Relaxed crystal structures

MnGe (Pnma), relaxed in r2SCAN:
{"group": "Pnma", "cell": {"a": 5.546, "b": 3.282, "c": 6.293}, "sites": [["Mn", "4c", 0.0045, 0.25, 0.1975], ["Ge", "4c", 0.1906, 0.25, 0.5682]]}

MnSi (Pnma), relaxed in r2SCAN:
{"group": "Pnma", "cell": {"a": 5.594, "b": 2.971, "c": 6.317}, "sites": [["Mn", "4c", 0.0071, 0.25, 0.1902], ["Si", "4c", 0.1767, 0.25, 0.5537]]}

MnSn (Pnma), relaxed in r2SCAN:
{"group": "Pnma", "cell": {"a": 6.166, "b": 4.315, "c": 5.996}, "sites": [["Sn", "4c", 0.1747, 0.25, 0.1266], ["Mn", "4c", 0.026, 0.25, 0.667]]}

MnGa (Pnma), relaxed in r2SCAN:
{"group": "Pnma", "cell": {"a": 4.999, "b": 4.426, "c": 5.204}, "sites": [["Ga", "4c", 0.1019, 0.25, 0.1234], ["Mn", "4c", 0.1101, 0.25, 0.6273]]}

MnPt (Pnma), relaxed in r2SCAN:
{"group": "Pnma", "cell": {"a": 4.934, "b": 4.437, "c": 5.414}, "sites": [["Pt", "4c", 0.0899, 0.25, 0.1276], ["Mn", "4c", 0.0933, 0.25, 0.6276]]}
